Relaxed structures: Cmcm SrSn(010) on Cmc21 Sr2Nb2O7(010)

4 cells of SrSn(010) on 4 of Sr2Nb2O7(010), with [101] along [10-1]; the film is strained by +2.9% and −3.7% in the plane and +0.5% along its normal. The learned potential PET-MAD placed the film on the substrate, for up to three pairs of terminations. DFT then relaxed up to 6 Å on each side of the interface, with the rest of the substrate held and the rest of the film rigid, and the same atoms of each slab alone.

The interface (32 Nb, 112 O, 16 Sn and 48 Sr atoms), relaxed in r2SCAN+rVV10:
208
Lattice="3.9609 5.7132 0 -11.8827 5.7132 0 0 0 50.4" pbc="T T F"
O 0.003 1.044 7.127
O -7.919 6.757 7.127
O -3.958 6.757 7.127
O 0.003 6.757 7.127
O -7.919 3.892 7.505
O -3.958 3.892 7.505
O 0.003 3.892 7.505
O -7.919 9.605 7.505
Sr -1.979 2.408 7.816
Sr -9.9 8.121 7.816
Sr -5.94 8.121 7.816
Sr -1.979 8.121 7.816
Nb -7.917 5.456 8.399
Nb -3.956 5.456 8.399
Nb 0.005 5.456 8.399
Nb -7.917 11.169 8.399
O -9.9 5.666 8.781
O -5.94 5.666 8.781
O -1.979 5.666 8.781
O 1.982 5.666 8.781
O 0.002 1.749 9.808
O -7.92 7.462 9.808
O -3.959 7.462 9.808
O 0.002 7.462 9.808
O -7.92 4.607 10.353
O -3.959 4.607 10.353
O 0.002 4.607 10.353
O -7.92 10.32 10.353
Nb -3.949 2.877 11.263
Nb 0.012 2.877 11.263
Nb -7.91 8.59 11.263
Nb -3.949 8.59 11.263
Sr -9.897 5.734 11.415
Sr -5.936 5.734 11.415
Sr -1.975 5.734 11.415
Sr 1.986 5.734 11.415
O -5.94 2.993 11.498
O -1.979 2.993 11.498
O 1.982 2.993 11.498
O -5.94 8.706 11.498
O 0 1.424 12.604
O -7.922 7.137 12.604
O -3.961 7.137 12.604
O 0 7.137 12.604
O -7.922 4.28 13.02
O -3.961 4.28 13.02
O 0 4.281 13.02
O -7.922 9.994 13.02
O -9.902 5.855 14.115
O -5.941 5.855 14.115
O -1.98 5.855 14.115
O 1.981 5.855 14.115
Sr -5.941 2.875 14.19
Sr -1.98 2.875 14.19
Sr 1.98 2.875 14.19
Sr -5.941 8.588 14.19
Nb 0 0.006 14.366
Nb -7.922 5.72 14.366
Nb -3.961 5.72 14.366
Nb 0 5.72 14.366
O 0 1.74 15.284
O -7.922 7.453 15.284
O -3.961 7.453 15.284
O 0 7.453 15.284
O -7.922 4.558 15.787
O -3.961 4.558 15.787
O 0 4.558 15.787
O -7.922 10.271 15.787
O -5.941 2.883 16.84
O -1.98 2.883 16.84
O 1.98 2.883 16.84
O -5.941 8.596 16.84
Nb -3.961 2.689 17.142
Nb 0 2.689 17.142
Nb -7.922 8.403 17.142
Nb -3.961 8.402 17.142
O 0 1.18 18.153
O -7.922 6.893 18.153
O -3.961 6.893 18.153
O 0 6.893 18.153
Sr -9.902 5.352 18.31
Sr -5.941 5.352 18.31
Sr -1.98 5.352 18.31
Sr 1.98 5.352 18.31
O -7.922 3.9 18.555
O -3.961 3.9 18.555
O 0 3.9 18.555
O -7.922 9.613 18.555
O -1.98 1.043 20.396
O -9.902 6.756 20.396
O -5.941 6.756 20.396
O -1.98 6.756 20.396
Sr -3.961 2.495 20.641
Sr 0 2.495 20.641
Sr -7.922 8.209 20.641
Sr -3.961 8.209 20.641
O -5.941 4.036 20.797
O -1.98 4.036 20.797
O 1.98 4.036 20.797
O -5.941 9.749 20.797
Nb -9.902 5.546 21.809
Nb -5.941 5.546 21.809
Nb -1.98 5.546 21.809
Nb 1.98 5.546 21.809
O 0 0.026 22.111
O -7.922 5.739 22.111
O -3.961 5.739 22.111
O 0 5.739 22.111
O -1.98 1.701 23.164
O -9.902 7.414 23.164
O -5.941 7.414 23.164
O -1.98 7.414 23.164
O -5.941 4.597 23.666
O -1.98 4.597 23.666
O 1.981 4.597 23.666
O -5.941 10.31 23.666
Nb -5.941 2.863 24.584
Nb -1.98 2.863 24.584
Nb 1.98 2.863 24.584
Nb -5.941 8.576 24.584
Sr 0 0.018 24.761
O -3.961 2.998 24.835
O 0 2.998 24.835
Sr -7.922 5.731 24.761
Sr -3.961 5.731 24.761
Sr 0 5.731 24.761
O -7.922 8.712 24.835
O -3.961 8.712 24.835
O -1.98 1.424 25.93
O -9.902 7.137 25.93
O -5.941 7.137 25.93
O -1.98 7.137 25.93
O -5.941 4.28 26.346
O -1.98 4.28 26.346
O 1.98 4.28 26.346
O -5.941 9.994 26.346
O -0.018 0.124 27.52
Sr -0.002 2.989 27.529
O -3.944 5.823 27.51
O 0.004 5.857 27.519
Sr -7.911 8.659 27.499
Sr -3.977 8.667 27.544
Sr -3.964 2.977 27.554
Nb -9.906 5.815 27.563
O -7.928 5.834 27.589
Nb -5.919 5.817 27.575
Nb -1.99 5.831 27.595
Nb 1.968 5.812 27.585
O -9.956 7.452 28.626
O -1.947 1.767 28.692
O -5.906 7.413 28.691
O -2.011 7.479 28.688
O -2.016 4.604 29.127
O 1.999 4.643 29.123
O -5.968 10.28 29.115
O -5.911 4.554 29.151
O -7.929 8.473 29.995
O 0.072 3.019 30.186
O -3.951 2.93 30.326
Sr -7.957 5.742 30.321
O -4.033 8.636 30.273
Sr 0.019 0.06 30.432
Nb -5.975 2.957 30.503
Nb -1.962 2.966 30.462
Nb -9.858 8.595 30.488
Nb -6.007 8.6 30.543
Sr -3.947 5.672 30.759
Sr 0.137 5.687 30.97
O -9.865 6.987 31.343
O -6.063 6.987 31.523
O -1.986 7.052 31.518
O -1.787 1.452 31.558
O -1.803 4.22 31.818
O 2.289 4.172 31.801
O -6.395 9.87 31.802
O -6.093 4.172 31.892
Sr -1.178 2.803 33.718
Sr -6.691 5.831 33.709
Sr -8.01 9.912 33.711
Sr -1.975 7.484 33.88
Sn 0.884 5.769 34.788
Sn -9.941 7.134 34.764
Sn -3.899 4.479 34.908
Sn -4.947 8.682 34.882
Sn 1.416 3.61 36.644
Sn -3.508 2.22 36.685
Sn -9.448 5.09 36.752
Sn -4.444 6.565 36.796
Sr -0.554 0.752 37.248
Sr -6.448 3.721 37.345
Sr -1.501 5.074 37.331
Sr -7.47 7.938 37.27
Sr -3.499 2.227 40.097
Sr 1.452 3.655 40.097
Sr -9.441 5.083 40.097
Sr -4.489 6.512 40.097
Sn -0.529 0.803 40.818
Sn -6.471 3.66 40.818
Sn -1.519 5.088 40.818
Sn -7.461 7.945 40.818
Sn -1.022 2.945 42.791
Sn -6.963 5.801 42.791
Sn -2.012 7.229 42.791
Sn -7.953 10.086 42.791
Sr -3.99 4.372 43.303
Sr 0.961 5.801 43.303
Sr -9.932 7.229 43.303
Sr -4.981 8.657 43.303

The strained slab of Cmcm SrSn(010) alone (16 Sn and 16 Sr atoms), relaxed in r2SCAN+rVV10:
32
Lattice="3.9609 5.7132 0 -11.8827 5.7132 0 0 0 22.4" pbc="T T F"
Sr -1.039 2.918 6.643
Sr -6.98 5.775 6.643
Sr -2.029 7.203 6.643
Sr -7.97 10.059 6.643
Sn -4.011 4.347 7.154
Sn 0.94 5.775 7.154
Sn -9.953 7.204 7.154
Sn -5.002 8.632 7.154
Sn -3.519 2.205 9.126
Sn 1.432 3.633 9.126
Sn -9.46 5.061 9.126
Sn -4.509 6.49 9.126
Sr -0.547 0.773 9.853
Sr -6.488 3.63 9.853
Sr -1.537 5.058 9.853
Sr -7.478 7.915 9.853
Sr -3.516 2.193 12.551
Sr 1.435 3.622 12.551
Sr -9.458 5.05 12.551
Sr -4.507 6.478 12.551
Sn -0.546 0.77 13.272
Sn -6.488 3.627 13.272
Sn -1.537 5.055 13.272
Sn -7.478 7.911 13.272
Sn -1.039 2.911 15.245
Sn -6.98 5.768 15.245
Sn -2.029 7.196 15.245
Sn -7.97 10.053 15.245
Sr -4.008 4.339 15.757
Sr 0.944 5.767 15.757
Sr -9.949 7.196 15.757
Sr -4.998 8.624 15.757
